Relaxed structures: R-3m NaLuS2(10-14) on R-3m CdCN2(01-12)

3 cells of NaLuS2(10-14) on 5 of CdCN2(01-12), with [3-2-1-1] along [4-3-11]; the film is strained by +2.1% and −0.6% in the plane and +0.0% along its normal. The learned potential PET-MAD placed the film on the substrate, for up to three pairs of terminations. DFT then relaxed up to 6 Å on each side of the interface, with the rest of the substrate held and the rest of the film rigid, and the same atoms of each slab alone.

The interface (35 C, 35 Cd, 21 Lu, 70 N, 21 Na and 42 S atoms), relaxed in r2SCAN+rVV10:
224
Lattice="-7.0657 5.2726 0 -3.5329 -10.5452 0 0 0 50.4" pbc="T T F"
N -5.296 -8.666 6.758
N -8.829 -3.394 6.758
N -5.296 -3.394 6.758
N -1.763 -3.394 6.758
N -5.296 1.879 6.758
C -8.829 -4.569 7.07
C -5.296 -4.569 7.07
C -1.764 -4.569 7.07
C -5.296 0.704 7.07
C -1.764 0.704 7.07
Cd -7.062 -7.275 7.157
Cd -3.53 -7.275 7.157
Cd -7.062 -2.002 7.157
Cd -3.53 -2.002 7.157
Cd -7.062 3.27 7.157
N -8.83 -5.762 7.407
N -5.297 -5.762 7.407
N -8.83 -0.49 7.407
N -5.297 -0.49 7.407
N -1.764 -0.49 7.407
N -7.067 -7.413 9.509
N -3.534 -7.413 9.509
N -7.067 -2.14 9.509
N -3.534 -2.14 9.509
N -7.067 3.132 9.509
Cd -8.833 -5.924 9.846
Cd -5.3 -5.924 9.846
Cd -8.833 -0.651 9.846
Cd -5.3 -0.651 9.846
Cd -1.768 -0.651 9.846
C -3.533 -8.567 9.917
C -7.066 -3.294 9.917
C -3.533 -3.294 9.917
C -7.066 1.979 9.917
C -3.533 1.978 9.917
N -3.532 -9.723 10.324
N -7.065 -4.451 10.324
N -3.532 -4.451 10.324
N -7.065 0.822 10.324
N -3.532 0.822 10.324
N -8.832 -6.237 12.207
N -5.299 -6.237 12.207
N -8.832 -0.964 12.207
N -5.299 -0.964 12.207
N -1.766 -0.964 12.207
Cd -3.533 -10.007 12.682
C -5.299 -7.371 12.682
Cd -7.066 -4.734 12.682
Cd -3.533 -4.734 12.682
C -8.832 -2.098 12.682
C -5.299 -2.098 12.682
C -1.766 -2.098 12.682
Cd -7.066 0.538 12.682
Cd -3.533 0.538 12.682
C -5.299 3.175 12.682
N -5.299 -8.505 13.158
N -8.832 -3.232 13.158
N -5.299 -3.232 13.158
N -1.766 -3.232 13.158
N -5.299 2.04 13.158
N -3.533 -10.325 15.028
N -7.066 -5.053 15.028
N -3.533 -5.053 15.028
N -7.066 0.22 15.028
N -3.533 0.22 15.028
Cd -5.299 -8.823 15.504
C -7.066 -6.187 15.504
C -3.533 -6.187 15.504
Cd -8.832 -3.551 15.504
Cd -5.299 -3.551 15.504
Cd -1.766 -3.551 15.504
C -7.066 -0.915 15.504
C -3.533 -0.914 15.504
Cd -5.299 1.722 15.504
C -7.066 4.358 15.504
N -7.066 -7.321 15.98
N -3.533 -7.321 15.98
N -7.066 -2.049 15.98
N -3.533 -2.049 15.98
N -7.066 3.224 15.98
N -5.299 -9.142 17.849
N -8.832 -3.869 17.849
N -5.299 -3.869 17.849
N -1.766 -3.869 17.849
N -5.299 1.403 17.849
Cd -7.066 -7.64 18.325
Cd -3.533 -7.64 18.325
C -8.832 -5.003 18.325
C -5.299 -5.003 18.325
C -1.766 -5.003 18.325
Cd -7.066 -2.367 18.325
Cd -3.533 -2.367 18.325
C -5.299 0.269 18.325
C -1.766 0.269 18.325
Cd -7.066 2.905 18.325
N -8.832 -6.138 18.801
N -5.299 -6.138 18.801
N -8.832 -0.865 18.801
N -5.299 -0.865 18.801
N -1.766 -0.865 18.801
N -7.077 -7.888 20.674
N -3.503 -7.938 20.716
N -7.092 -2.7 20.696
N -3.558 -2.668 20.682
N -7.027 2.619 20.677
C -3.557 1.477 21.019
Cd -8.835 -6.432 21.078
Cd -1.74 -1.159 21.08
C -7.029 1.466 21.115
C -3.477 -9.09 21.15
Cd -5.279 -6.422 21.183
C -7.116 -3.834 21.162
C -3.551 -3.786 21.193
Cd -5.342 -1.21 21.162
Cd -8.835 -1.111 21.181
N -3.557 0.302 21.36
N -3.469 -10.24 21.584
N -7.126 -4.974 21.628
N -7.044 0.331 21.566
N -3.544 -4.902 21.708
N -1.808 -1.286 23.37
N -5.346 -6.631 23.508
N -5.275 -1.489 23.643
N -8.651 -1.191 23.553
N -5.248 1.756 23.551
Cd -3.603 0.164 23.675
C -8.797 -2.407 23.789
C -5.402 -7.814 23.863
C -1.806 -2.379 23.924
Cd -3.634 -10.34 24.039
Cd -7.158 -5.097 23.976
N -8.956 -3.595 23.964
C -5.298 2.866 24.027
Cd -3.484 -5.218 24.097
C -5.327 -2.619 24.121
Cd -7.006 0.335 24.07
N -5.444 -8.986 24.208
N -8.902 -6.53 24.508
N -1.792 -3.449 24.518
N -5.393 -3.764 24.592
S -2.894 -5.55 26.674
S -6.314 1.363 26.671
S -6.295 -7.114 26.82
Lu -1.796 -3.101 26.848
Na -3.678 -8.246 26.865
Lu -8.821 -6.594 26.87
Lu -5.379 -4.623 26.891
S -0.832 -0.543 26.85
S -7.977 -4.014 26.972
S -4.298 -2.135 27.027
Na -7.149 -1.309 26.999
Na -3.495 0.658 27.001
S -8.91 -6.509 29.538
S -5.352 -4.669 29.542
S -1.8 -2.985 29.519
Na -6.161 -7.43 29.619
Na -2.677 -5.733 29.612
Lu -7.949 -3.982 29.635
Lu -4.381 -2.186 29.637
Lu -0.863 -0.465 29.614
Na -6.18 1.276 29.599
S -3.462 -8.496 29.714
S -7.003 -1.459 29.737
S -3.428 0.33 29.743
S -7.948 -3.933 32.301
S -4.415 -2.175 32.301
S -0.882 -0.418 32.301
Lu -3.472 -8.447 32.392
Na -5.239 -4.933 32.392
Na -1.706 -3.175 32.392
Lu -7.005 -1.417 32.392
Lu -3.472 0.34 32.392
Na -5.239 3.855 32.392
S -6.062 -7.689 32.482
S -2.529 -5.932 32.482
S -6.062 1.099 32.482
S -3.491 -8.409 35.065
S -7.024 -1.379 35.065
S -3.491 0.379 35.065
Lu -6.081 -7.651 35.155
Lu -2.548 -5.893 35.155
S -5.138 -5.135 35.246
Na -7.848 -4.136 35.155
S -1.605 -3.377 35.246
Na -4.315 -2.379 35.155
Na -0.782 -0.621 35.155
Lu -6.081 1.137 35.155
S -5.138 3.653 35.246
S -6.099 -7.612 37.828
S -2.566 -5.854 37.828
S -6.099 1.176 37.828
Na -3.39 -8.612 37.919
Lu -5.157 -5.096 37.919
Lu -1.624 -3.339 37.919
Na -6.923 -1.582 37.919
Na -3.39 0.176 37.919
Lu -5.157 3.691 37.919
S -7.746 -4.338 38.009
S -4.213 -2.581 38.009
S -0.68 -0.823 38.009
S -5.173 -5.07 40.6
S -1.641 -3.313 40.6
S -5.173 3.717 40.6
S -3.287 -8.805 40.701
Na -6.005 -7.8 40.714
Na -2.472 -6.042 40.714
Lu -7.751 -4.326 40.698
Lu -4.218 -2.568 40.698
S -6.82 -1.774 40.701
Lu -0.685 -0.811 40.698
S -3.287 -0.017 40.701
Na -6.005 0.988 40.714
Lu -3.355 -8.677 43.264
Lu -6.888 -1.647 43.264
Lu -3.355 0.111 43.264
S -7.817 -4.201 43.364
S -4.284 -2.443 43.364
S -0.751 -0.685 43.364
Na -5.066 -5.277 43.472
Na -1.533 -3.52 43.472
Na -5.066 3.51 43.472
S -5.882 -8.03 43.585
S -2.349 -6.273 43.585
S -5.882 0.757 43.585

The strained slab of R-3m NaLuS2(10-14) alone (21 Lu, 21 Na and 42 S atoms), relaxed in r2SCAN+rVV10:
84
Lattice="-7.0657 5.2726 0 -3.5329 -10.5452 0 0 0 30.24" pbc="T T F"
S -6.293 -7.254 6.697
S -2.761 -5.497 6.697
S -6.293 1.533 6.697
Na -3.574 -8.26 6.795
Na -7.107 -1.23 6.795
Na -3.574 0.528 6.795
S -7.883 -4.07 6.914
S -4.35 -2.312 6.914
S -0.817 -0.555 6.914
Lu -5.285 -4.855 7.019
Lu -1.752 -3.098 7.019
Lu -5.285 3.932 7.019
Na -6.16 -7.501 9.563
S -8.883 -6.486 9.574
Na -2.628 -5.744 9.563
S -5.351 -4.729 9.574
Lu -7.948 -3.945 9.581
S -1.818 -2.971 9.574
Lu -4.415 -2.187 9.581
Lu -0.882 -0.43 9.581
Na -6.16 1.287 9.563
S -3.454 -8.483 9.68
S -6.987 -1.453 9.68
S -3.454 0.305 9.68
S -7.951 -3.932 12.266
S -4.418 -2.175 12.266
S -0.886 -0.417 12.266
Lu -3.476 -8.447 12.356
S -6.066 -7.688 12.447
S -2.533 -5.931 12.447
Na -5.243 -4.932 12.356
Na -1.71 -3.174 12.356
Lu -7.009 -1.417 12.356
Lu -3.476 0.341 12.356
S -6.066 1.099 12.447
Na -5.243 3.856 12.356
S -3.494 -8.408 15.029
S -7.027 -1.378 15.029
S -3.494 0.38 15.029
Lu -6.084 -7.65 15.12
Lu -2.551 -5.892 15.12
Na -7.851 -4.135 15.12
Na -4.318 -2.378 15.12
Na -0.785 -0.62 15.12
Lu -6.084 1.138 15.12
S -5.141 -5.134 15.21
S -1.608 -3.377 15.21
S -5.141 3.654 15.21
S -6.103 -7.611 17.793
S -2.57 -5.854 17.793
S -6.103 1.177 17.793
Na -3.394 -8.611 17.884
Lu -5.16 -5.096 17.884
Lu -1.627 -3.338 17.884
Na -6.927 -1.581 17.884
Na -3.394 0.177 17.884
Lu -5.16 3.692 17.884
S -7.75 -4.337 17.974
S -4.217 -2.58 17.974
S -0.684 -0.822 17.974
S -5.177 -5.069 20.564
S -1.644 -3.312 20.564
S -5.177 3.718 20.564
S -3.29 -8.804 20.666
Na -6.008 -7.799 20.678
Na -2.475 -6.041 20.678
Lu -7.754 -4.325 20.662
Lu -4.222 -2.567 20.662
S -6.823 -1.774 20.666
Lu -0.689 -0.81 20.662
S -3.29 -0.016 20.666
Na -6.008 0.989 20.678
Lu -3.358 -8.676 23.228
Lu -6.891 -1.646 23.228
Lu -3.358 0.111 23.228
S -7.82 -4.2 23.329
S -4.287 -2.442 23.329
S -0.754 -0.685 23.329
Na -5.069 -5.277 23.437
Na -1.536 -3.519 23.437
Na -5.069 3.511 23.437
S -5.885 -8.03 23.55
S -2.352 -6.272 23.55
S -5.885 0.758 23.55
